Relaxed point defects in Ca5Al2Sb6 (Pbam)

Each is one defect in a periodic cell, named by the atoms that it adds and removes. Nearby atoms may have rearranged, and its site needn't be the most stable one. Unless it was free, the lattice is the bulk crystal's, which may come from another functional.

One Ca vacancy (Al24Ca59Sb72, charge -2), relaxed in r2SCAN+rVV10:
155
Lattice="12.0325 0 13.3696 -12.0325 0 13.3696 12.0325 -14.0158 0" pbc="T T T"
Al 10.014 -9.935 2.243
Sb 7.881 -8.31 2.227
Sb 4.135 -5.687 2.23
Al 2.031 -4.031 2.232
Ca 12.032 -14.007 4.449
Ca 7.122 -10.47 4.445
Ca 9.955 -7.195 4.44
Sb 10.08 -11.517 4.454
Ca 6.017 -7.004 4.46
Ca 2.087 -6.81 4.465
Ca 4.905 -3.535 4.467
Sb 1.941 -2.495 4.467
Sb 13.906 -12.685 6.678
Sb 6.31 -12.602 6.676
Al 3.982 -11.036 6.702
Al 10.006 -9.971 6.68
Sb 12.341 -8.408 6.689
Sb 7.896 -8.32 6.687
Sb 4.126 -5.698 6.679
Sb -0.291 -5.606 6.665
Al 2.03 -4.029 6.709
Al 8.054 -2.962 6.679
Sb 5.726 -1.391 6.687
Sb -1.875 -1.308 6.681
Ca 3.923 -13.818 8.928
Ca 15.945 -13.836 8.913
Sb 10.097 -11.511 8.912
Ca 7.126 -10.477 8.916
Ca 13.14 -10.537 8.914
Sb 4.081 -9.507 8.935
Sb 16.105 -9.5 8.914
Ca 9.941 -7.19 8.907
Ca 6.004 -6.982 8.926
Sb -4.079 -4.505 8.907
Sb 7.971 -4.5 8.901
Ca -1.104 -3.48 8.906
Ca 4.914 -3.535 8.899
Ca 10.93 -3.464 8.909
Ca -3.916 -0.185 8.908
Ca 8.101 -0.187 8.912
Ca 0.011 -0.006 8.911
Ca 1.092 -10.513 8.96
Ca 2.103 -6.797 8.98
Sb 1.938 -2.521 8.958
Sb 13.91 -12.69 11.145
Sb 6.325 -12.635 11.126
Sb 18.345 -12.609 11.135
Al 16.024 -11.044 11.144
Al 9.996 -9.966 11.141
Sb 7.893 -8.314 11.144
Sb -0.309 -5.601 11.106
Sb 4.191 -5.638 11.121
Sb 11.736 -5.599 11.138
Al -3.978 -2.972 11.14
Al 8.035 -2.971 11.143
Sb -6.308 -1.415 11.147
Sb 5.707 -1.408 11.149
Sb -1.877 -1.314 11.138
Sb 10.148 -1.311 11.142
Sb 1.879 -12.698 11.152
Al 4.002 -11.063 11.162
Sb 0.278 -8.38 11.182
Sb 12.328 -8.403 11.154
Al 2.032 -4.11 11.209
Ca 0 -13.977 13.372
Ca 3.939 -13.798 13.375
Ca 15.953 -13.839 13.374
Sb -1.934 -11.479 13.368
Sb 10.098 -11.514 13.366
Ca 7.123 -10.487 13.366
Ca 13.14 -10.537 13.376
Ca 19.166 -10.464 13.367
Ca 1.132 -10.447 13.379
Sb 4.097 -9.554 13.376
Sb 16.106 -9.501 13.376
Ca -2.034 -7.207 13.367
Ca 9.921 -7.18 13.367
Ca -6.005 -7.006 13.37
Ca 5.904 -7.009 13.37
Ca 14.124 -6.815 13.375
Sb -4.062 -4.512 13.366
Sb 7.95 -4.52 13.367
Ca 4.89 -3.556 13.374
Ca -7.119 -3.528 13.374
Ca -1.071 -3.49 13.367
Ca 10.916 -3.464 13.366
Sb 1.949 -2.482 13.374
Sb 13.97 -2.487 13.374
Ca -3.919 -0.194 13.366
Ca 8.11 -0.168 13.367
Ca 0.003 -0.007 13.371
Al 2.031 -4.111 15.537
Sb 1.88 -12.699 15.597
Sb 13.91 -12.688 15.604
Sb 6.327 -12.636 15.596
Sb 18.344 -12.61 15.588
Al 4.003 -11.063 15.59
Al 16.024 -11.044 15.606
Al 9.996 -9.966 15.592
Sb 0.275 -8.381 15.586
Sb 12.329 -8.403 15.61
Sb 7.892 -8.314 15.59
Sb -0.312 -5.601 15.616
Sb 4.191 -5.639 15.626
Sb 11.737 -5.6 15.584
Al -3.979 -2.973 15.594
Al 8.035 -2.971 15.591
Sb -6.308 -1.416 15.61
Sb 5.706 -1.409 15.61
Sb -1.877 -1.314 15.597
Sb 10.148 -1.31 15.593
Ca 3.923 -13.819 17.821
Ca 15.944 -13.836 17.836
Sb 10.097 -11.511 17.82
Ca 1.093 -10.513 17.794
Ca 7.126 -10.476 17.817
Ca 13.139 -10.538 17.839
Sb 4.081 -9.506 17.816
Sb 16.105 -9.5 17.838
Ca 9.94 -7.19 17.826
Ca 6.003 -6.982 17.815
Ca 2.102 -6.795 17.771
Sb -4.079 -4.505 17.827
Sb 7.972 -4.501 17.832
Ca -1.104 -3.48 17.827
Ca 4.915 -3.536 17.849
Ca 10.931 -3.465 17.822
Sb 1.939 -2.521 17.79
Ca -3.917 -0.185 17.826
Ca 8.101 -0.187 17.823
Ca 0.011 -0.006 17.83
Sb 6.312 -12.601 20.048
Al 3.982 -11.036 20.049
Sb 7.897 -8.32 20.049
Al 2.03 -4.027 20.039
Sb 13.904 -12.684 20.071
Al 10.006 -9.971 20.054
Sb 12.342 -8.407 20.074
Sb 4.125 -5.697 20.069
Sb -0.29 -5.605 20.058
Al 8.054 -2.962 20.055
Sb 5.725 -1.393 20.071
Sb -1.875 -1.307 20.054
Ca 12.033 -14.006 22.293
Sb 10.081 -11.516 22.279
Ca 7.123 -10.469 22.29
Ca 9.955 -7.197 22.295
Ca 6.018 -7.004 22.282
Ca 2.087 -6.811 22.284
Ca 4.905 -3.536 22.282
Sb 1.941 -2.494 22.281
Al 10.017 -9.935 24.492
Sb 7.883 -8.311 24.509
Sb 4.135 -5.686 24.518
Al 2.031 -4.031 24.516
